Relaxed structures from a DFT study of cyclo[C(CHC)CCCHCH] adsorbed on Ir(111)

They can include metastable forms and reference structures, such as a clean host or a free molecule. Learned potentials proposed many of the starting structures, and made any amorphous part.

A slab (C7H3Ir96), relaxed in rev-vdW-DF2 with the first 64 atoms held:
106
Lattice="10.9144 0 0 -5.4572 9.4522 0 0 0 30" pbc="T T F"
Ir 1.364 0.788 6
Ir 4.093 0.788 6
Ir 6.822 0.788 6
Ir 9.55 0.788 6
Ir 0 3.151 6
Ir 2.729 3.151 6
Ir 5.457 3.151 6
Ir 8.186 3.151 6
Ir -1.364 5.514 6
Ir 1.364 5.514 6
Ir 4.093 5.514 6
Ir 6.822 5.514 6
Ir -2.729 7.877 6
Ir 0 7.877 6
Ir 2.729 7.877 6
Ir 5.457 7.877 6
Ir 0 0 8.228
Ir 2.729 0 8.228
Ir 5.457 0 8.228
Ir 8.186 0 8.228
Ir -1.364 2.363 8.228
Ir 1.364 2.363 8.228
Ir 4.093 2.363 8.228
Ir 6.822 2.363 8.228
Ir -2.729 4.726 8.228
Ir 0 4.726 8.228
Ir 2.729 4.726 8.228
Ir 5.457 4.726 8.228
Ir -4.093 7.089 8.228
Ir -1.364 7.089 8.228
Ir 1.364 7.089 8.228
Ir 4.093 7.089 8.228
Ir 0 1.575 10.456
Ir 2.729 1.575 10.456
Ir 5.457 1.575 10.456
Ir 8.186 1.575 10.456
Ir -1.364 3.938 10.456
Ir 1.364 3.938 10.456
Ir 4.093 3.938 10.456
Ir 6.822 3.938 10.456
Ir -2.729 6.301 10.456
Ir 0 6.301 10.456
Ir 2.729 6.301 10.456
Ir 5.457 6.301 10.456
Ir -4.093 8.665 10.456
Ir -1.364 8.665 10.456
Ir 1.364 8.665 10.456
Ir 4.093 8.665 10.456
Ir 1.364 0.788 12.684
Ir 4.093 0.788 12.684
Ir 6.822 0.788 12.684
Ir 9.55 0.788 12.684
Ir 0 3.151 12.684
Ir 2.729 3.151 12.684
Ir 5.457 3.151 12.684
Ir 8.186 3.151 12.684
Ir -1.364 5.514 12.684
Ir 1.364 5.514 12.684
Ir 4.093 5.514 12.684
Ir 6.822 5.514 12.684
Ir -2.729 7.877 12.684
Ir 0 7.877 12.684
Ir 2.729 7.877 12.684
Ir 5.457 7.877 12.684
Ir 0.015 0.003 14.896
Ir 2.75 0.016 14.913
Ir 5.464 0.009 14.889
Ir 8.197 0.006 14.897
Ir -1.363 2.359 14.928
Ir 1.379 2.364 14.914
Ir 4.097 2.362 14.888
Ir 6.831 2.369 14.872
Ir -2.713 4.712 14.892
Ir -0.016 4.704 14.916
Ir 2.718 4.713 14.892
Ir 5.439 4.719 14.906
Ir -4.09 7.093 14.894
Ir -1.363 7.088 14.896
Ir 1.359 7.082 14.904
Ir 4.083 7.089 14.889
Ir 0.085 1.536 17.097
Ir 5.551 1.539 17.143
Ir 1.325 3.945 17.086
Ir 4.071 3.991 17.147
Ir 6.785 4.1 17.07
Ir -2.713 6.326 17.077
Ir -0.009 6.277 17.084
Ir 2.731 6.29 17.081
Ir 5.433 6.346 17.076
Ir -1.324 8.633 17.071
Ir 1.387 8.636 17.073
Ir 4.118 8.64 17.077
Ir -4.057 8.667 17.083
Ir 8.288 1.466 17.18
Ir 2.764 1.564 17.243
Ir -1.383 3.902 17.244
C 4.203 2.372 18.435
C 6.869 2.679 18.49
C 8.324 2.943 18.728
C 4.777 2.554 19.75
C 6.165 2.667 19.784
C 8.422 3.023 20.177
H 4.15 2.643 20.642
H -1.567 3.248 20.705
C 7.181 2.875 20.777
H 7.001 2.912 21.851

A slab (C7H3Ir96), relaxed in rev-vdW-DF2 with the first 64 atoms held:
106
Lattice="10.9144 0 0 -5.4572 9.4522 0 0 0 30" pbc="T T F"
Ir 1.364 0.788 6
Ir 4.093 0.788 6
Ir 6.822 0.788 6
Ir 9.55 0.788 6
Ir 0 3.151 6
Ir 2.729 3.151 6
Ir 5.457 3.151 6
Ir 8.186 3.151 6
Ir -1.364 5.514 6
Ir 1.364 5.514 6
Ir 4.093 5.514 6
Ir 6.822 5.514 6
Ir -2.729 7.877 6
Ir 0 7.877 6
Ir 2.729 7.877 6
Ir 5.457 7.877 6
Ir 0 0 8.228
Ir 2.729 0 8.228
Ir 5.457 0 8.228
Ir 8.186 0 8.228
Ir -1.364 2.363 8.228
Ir 1.364 2.363 8.228
Ir 4.093 2.363 8.228
Ir 6.822 2.363 8.228
Ir -2.729 4.726 8.228
Ir 0 4.726 8.228
Ir 2.729 4.726 8.228
Ir 5.457 4.726 8.228
Ir -4.093 7.089 8.228
Ir -1.364 7.089 8.228
Ir 1.364 7.089 8.228
Ir 4.093 7.089 8.228
Ir 0 1.575 10.456
Ir 2.729 1.575 10.456
Ir 5.457 1.575 10.456
Ir 8.186 1.575 10.456
Ir -1.364 3.938 10.456
Ir 1.364 3.938 10.456
Ir 4.093 3.938 10.456
Ir 6.822 3.938 10.456
Ir -2.729 6.301 10.456
Ir 0 6.301 10.456
Ir 2.729 6.301 10.456
Ir 5.457 6.301 10.456
Ir -4.093 8.665 10.456
Ir -1.364 8.665 10.456
Ir 1.364 8.665 10.456
Ir 4.093 8.665 10.456
Ir 1.364 0.788 12.684
Ir 4.093 0.788 12.684
Ir 6.822 0.788 12.684
Ir 9.55 0.788 12.684
Ir 0 3.151 12.684
Ir 2.729 3.151 12.684
Ir 5.457 3.151 12.684
Ir 8.186 3.151 12.684
Ir -1.364 5.514 12.684
Ir 1.364 5.514 12.684
Ir 4.093 5.514 12.684
Ir 6.822 5.514 12.684
Ir -2.729 7.877 12.684
Ir 0 7.877 12.684
Ir 2.729 7.877 12.684
Ir 5.457 7.877 12.684
Ir -1.357 2.36 14.887
Ir 1.384 2.376 14.906
Ir 4.103 2.401 14.948
Ir 6.821 2.365 14.88
Ir 0.014 4.726 14.908
Ir 2.732 4.732 14.905
Ir 5.448 4.709 14.928
Ir 8.186 4.719 14.904
Ir -4.081 7.074 14.886
Ir -1.36 7.061 14.89
Ir 1.373 7.073 14.906
Ir 4.096 7.072 14.909
Ir -5.454 9.446 14.889
Ir -2.72 9.45 14.889
Ir 0.001 9.447 14.892
Ir 2.73 9.448 14.886
Ir 2.732 1.48 17.059
Ir 5.521 1.509 17.061
Ir 0.005 1.55 17.073
Ir 8.194 1.577 17.079
Ir -1.302 3.891 17.08
Ir -0.016 6.303 17.077
Ir 5.46 6.408 17.101
Ir -1.359 8.627 17.066
Ir -4.077 8.69 17.067
Ir 1.378 8.651 17.071
Ir 4.094 8.708 17.068
Ir 1.313 3.91 17.184
Ir 6.905 3.893 17.168
Ir -2.679 6.294 17.227
Ir 2.734 6.399 17.175
Ir 4.203 3.78 17.488
C 6.849 5.456 18.423
C 2.427 4.105 18.831
C 3.2 5.346 18.799
C 5.721 5.941 19.181
C 4.545 5.04 19.32
C 3.267 3.08 19.436
H 2.963 2.061 19.682
C 4.562 3.646 19.697
H 5.805 6.807 19.845
H 5.417 3.121 20.119

A slab (C7H3Ir96), relaxed in rev-vdW-DF2 with the first 64 atoms held:
106
Lattice="10.9144 0 0 -5.4572 9.4522 0 0 0 30" pbc="T T F"
Ir 1.364 0.788 6
Ir 4.093 0.788 6
Ir 6.822 0.788 6
Ir 9.55 0.788 6
Ir 0 3.151 6
Ir 2.729 3.151 6
Ir 5.457 3.151 6
Ir 8.186 3.151 6
Ir -1.364 5.514 6
Ir 1.364 5.514 6
Ir 4.093 5.514 6
Ir 6.822 5.514 6
Ir -2.729 7.877 6
Ir 0 7.877 6
Ir 2.729 7.877 6
Ir 5.457 7.877 6
Ir 0 0 8.228
Ir 2.729 0 8.228
Ir 5.457 0 8.228
Ir 8.186 0 8.228
Ir -1.364 2.363 8.228
Ir 1.364 2.363 8.228
Ir 4.093 2.363 8.228
Ir 6.822 2.363 8.228
Ir -2.729 4.726 8.228
Ir 0 4.726 8.228
Ir 2.729 4.726 8.228
Ir 5.457 4.726 8.228
Ir -4.093 7.089 8.228
Ir -1.364 7.089 8.228
Ir 1.364 7.089 8.228
Ir 4.093 7.089 8.228
Ir 0 1.575 10.456
Ir 2.729 1.575 10.456
Ir 5.457 1.575 10.456
Ir 8.186 1.575 10.456
Ir -1.364 3.938 10.456
Ir 1.364 3.938 10.456
Ir 4.093 3.938 10.456
Ir 6.822 3.938 10.456
Ir -2.729 6.301 10.456
Ir 0 6.301 10.456
Ir 2.729 6.301 10.456
Ir 5.457 6.301 10.456
Ir -4.093 8.665 10.456
Ir -1.364 8.665 10.456
Ir 1.364 8.665 10.456
Ir 4.093 8.665 10.456
Ir 1.364 0.788 12.684
Ir 4.093 0.788 12.684
Ir 6.822 0.788 12.684
Ir 9.55 0.788 12.684
Ir 0 3.151 12.684
Ir 2.729 3.151 12.684
Ir 5.457 3.151 12.684
Ir 8.186 3.151 12.684
Ir -1.364 5.514 12.684
Ir 1.364 5.514 12.684
Ir 4.093 5.514 12.684
Ir 6.822 5.514 12.684
Ir -2.729 7.877 12.684
Ir 0 7.877 12.684
Ir 2.729 7.877 12.684
Ir 5.457 7.877 12.684
Ir 0.015 0.001 14.896
Ir 2.735 0 14.887
Ir 5.452 0.006 14.908
Ir 1.387 2.35 14.908
Ir -1.358 2.352 14.901
Ir 4.096 2.358 14.907
Ir 6.813 2.355 14.896
Ir 0.016 4.714 14.903
Ir 2.746 4.709 14.906
Ir 5.451 4.711 14.913
Ir 8.179 4.716 14.9
Ir -4.079 7.093 14.914
Ir -1.361 7.092 14.892
Ir 1.374 7.081 14.9
Ir 4.104 7.084 14.888
Ir 2.732 9.448 14.899
Ir -0.015 1.581 17.075
Ir 8.191 1.566 17.081
Ir -1.34 3.918 17.081
Ir 1.372 3.931 17.076
Ir 6.865 3.936 17.079
Ir -2.704 6.243 17.075
Ir 0.021 6.273 17.082
Ir 2.737 6.321 17.077
Ir 5.475 6.323 17.077
Ir -1.287 8.568 17.138
Ir 1.391 8.645 17.084
Ir 4.11 8.658 17.08
Ir 5.504 1.53 17.163
Ir 2.722 1.56 17.202
Ir 4.127 4.061 17.211
Ir -4.13 8.617 17.194
C -2.729 9.288 18.417
C 4.117 1.895 18.686
C 4.406 3.259 18.995
C -2.276 9.445 19.78
C 3.913 1.156 19.938
C 4.6 3.321 20.415
H -2.552 8.737 20.565
C 4.294 2.072 20.973
H 4.896 4.203 20.981
H 4.28 1.859 22.042

A slab (C7H3Ir96), relaxed in rev-vdW-DF2 with the first 64 atoms held:
106
Lattice="10.9144 0 0 -5.4572 9.4522 0 0 0 30" pbc="T T F"
Ir 1.364 0.788 6
Ir 4.093 0.788 6
Ir 6.822 0.788 6
Ir 9.55 0.788 6
Ir 0 3.151 6
Ir 2.729 3.151 6
Ir 5.457 3.151 6
Ir 8.186 3.151 6
Ir -1.364 5.514 6
Ir 1.364 5.514 6
Ir 4.093 5.514 6
Ir 6.822 5.514 6
Ir -2.729 7.877 6
Ir 0 7.877 6
Ir 2.729 7.877 6
Ir 5.457 7.877 6
Ir 0 0 8.228
Ir 2.729 0 8.228
Ir 5.457 0 8.228
Ir 8.186 0 8.228
Ir -1.364 2.363 8.228
Ir 1.364 2.363 8.228
Ir 4.093 2.363 8.228
Ir 6.822 2.363 8.228
Ir -2.729 4.726 8.228
Ir 0 4.726 8.228
Ir 2.729 4.726 8.228
Ir 5.457 4.726 8.228
Ir -4.093 7.089 8.228
Ir -1.364 7.089 8.228
Ir 1.364 7.089 8.228
Ir 4.093 7.089 8.228
Ir 0 1.575 10.456
Ir 2.729 1.575 10.456
Ir 5.457 1.575 10.456
Ir 8.186 1.575 10.456
Ir -1.364 3.938 10.456
Ir 1.364 3.938 10.456
Ir 4.093 3.938 10.456
Ir 6.822 3.938 10.456
Ir -2.729 6.301 10.456
Ir 0 6.301 10.456
Ir 2.729 6.301 10.456
Ir 5.457 6.301 10.456
Ir -4.093 8.665 10.456
Ir -1.364 8.665 10.456
Ir 1.364 8.665 10.456
Ir 4.093 8.665 10.456
Ir 1.364 0.788 12.684
Ir 4.093 0.788 12.684
Ir 6.822 0.788 12.684
Ir 9.55 0.788 12.684
Ir 0 3.151 12.684
Ir 2.729 3.151 12.684
Ir 5.457 3.151 12.684
Ir 8.186 3.151 12.684
Ir -1.364 5.514 12.684
Ir 1.364 5.514 12.684
Ir 4.093 5.514 12.684
Ir 6.822 5.514 12.684
Ir -2.729 7.877 12.684
Ir 0 7.877 12.684
Ir 2.729 7.877 12.684
Ir 5.457 7.877 12.684
Ir 0.003 0.009 14.885
Ir 2.734 0.015 14.904
Ir -1.363 2.369 14.888
Ir 1.378 2.389 14.935
Ir 4.081 2.369 14.924
Ir 6.814 2.352 14.889
Ir 0.028 4.728 14.949
Ir 2.727 4.718 14.906
Ir 5.451 4.716 14.89
Ir 8.181 4.729 14.885
Ir -4.091 7.089 14.889
Ir -1.357 7.099 14.891
Ir 1.355 7.083 14.876
Ir 4.093 7.078 14.89
Ir -0.004 9.443 14.902
Ir 2.713 9.433 14.907
Ir -0.061 1.516 17.053
Ir 5.504 1.547 17.094
Ir 8.176 1.557 17.078
Ir -1.43 3.927 17.063
Ir 6.815 3.936 17.069
Ir -2.724 6.291 17.075
Ir 2.807 6.325 17.072
Ir 5.498 6.304 17.062
Ir -4.096 8.65 17.068
Ir -1.402 8.67 17.07
Ir 4.135 8.661 17.058
Ir 2.782 1.496 17.208
Ir 4.191 3.938 17.187
Ir -0.07 6.291 17.163
Ir 1.369 8.692 17.218
Ir 1.213 3.897 17.515
C 1.325 7.046 18.387
C 3.061 3.84 18.821
C 2.376 2.548 18.867
C 2.304 6.323 19.169
C 2.12 4.86 19.331
C 1.07 2.766 19.472
H 0.333 1.999 19.715
C 0.911 4.174 19.723
H 3.021 6.842 19.811
H 0.024 4.653 20.135

A slab (C7H3Ir96), relaxed in rev-vdW-DF2 with the first 64 atoms held:
106
Lattice="10.9144 0 0 -5.4572 9.4522 0 0 0 30" pbc="T T F"
Ir 1.364 0.788 6
Ir 4.093 0.788 6
Ir 6.822 0.788 6
Ir 9.55 0.788 6
Ir 0 3.151 6
Ir 2.729 3.151 6
Ir 5.457 3.151 6
Ir 8.186 3.151 6
Ir -1.364 5.514 6
Ir 1.364 5.514 6
Ir 4.093 5.514 6
Ir 6.822 5.514 6
Ir -2.729 7.877 6
Ir 0 7.877 6
Ir 2.729 7.877 6
Ir 5.457 7.877 6
Ir 0 0 8.228
Ir 2.729 0 8.228
Ir 5.457 0 8.228
Ir 8.186 0 8.228
Ir -1.364 2.363 8.228
Ir 1.364 2.363 8.228
Ir 4.093 2.363 8.228
Ir 6.822 2.363 8.228
Ir -2.729 4.726 8.228
Ir 0 4.726 8.228
Ir 2.729 4.726 8.228
Ir 5.457 4.726 8.228
Ir -4.093 7.089 8.228
Ir -1.364 7.089 8.228
Ir 1.364 7.089 8.228
Ir 4.093 7.089 8.228
Ir 0 1.575 10.456
Ir 2.729 1.575 10.456
Ir 5.457 1.575 10.456
Ir 8.186 1.575 10.456
Ir -1.364 3.938 10.456
Ir 1.364 3.938 10.456
Ir 4.093 3.938 10.456
Ir 6.822 3.938 10.456
Ir -2.729 6.301 10.456
Ir 0 6.301 10.456
Ir 2.729 6.301 10.456
Ir 5.457 6.301 10.456
Ir -4.093 8.665 10.456
Ir -1.364 8.665 10.456
Ir 1.364 8.665 10.456
Ir 4.093 8.665 10.456
Ir 1.364 0.788 12.684
Ir 4.093 0.788 12.684
Ir 6.822 0.788 12.684
Ir 9.55 0.788 12.684
Ir 0 3.151 12.684
Ir 2.729 3.151 12.684
Ir 5.457 3.151 12.684
Ir 8.186 3.151 12.684
Ir -1.364 5.514 12.684
Ir 1.364 5.514 12.684
Ir 4.093 5.514 12.684
Ir 6.822 5.514 12.684
Ir -2.729 7.877 12.684
Ir 0 7.877 12.684
Ir 2.729 7.877 12.684
Ir 5.457 7.877 12.684
Ir 0.008 0.001 14.887
Ir 2.745 0.009 14.904
Ir 5.465 0.023 14.912
Ir 8.188 0.017 14.904
Ir 1.375 2.366 14.911
Ir 4.096 2.365 14.885
Ir 6.825 2.359 14.901
Ir 9.541 2.356 14.913
Ir -0.007 4.72 14.901
Ir 2.731 4.721 14.891
Ir 5.463 4.704 14.916
Ir 8.182 4.712 14.901
Ir -4.092 7.088 14.896
Ir -1.369 7.096 14.898
Ir 1.366 7.106 14.9
Ir 4.094 7.092 14.901
Ir 0.045 1.557 17.083
Ir -1.338 3.955 17.078
Ir 1.331 3.971 17.076
Ir 4.047 4.022 17.134
Ir -2.727 6.295 17.076
Ir 0.005 6.314 17.082
Ir 2.728 6.315 17.08
Ir 5.463 6.309 17.082
Ir -1.346 8.63 17.076
Ir 4.125 8.637 17.079
Ir -4.07 8.656 17.081
Ir 1.376 8.659 17.076
Ir 8.335 1.517 17.218
Ir 2.679 1.552 17.191
Ir 5.459 1.562 17.2
Ir 6.817 3.975 17.163
C 3.971 2.412 18.421
C 6.446 2.589 18.688
C 7.781 2.185 18.994
C 4.333 2.729 19.782
C 5.706 2.783 19.94
C 7.935 2.337 20.412
H 3.582 2.85 20.566
H 8.852 2.172 20.975
C 6.695 2.677 20.972
H 6.507 2.779 22.041
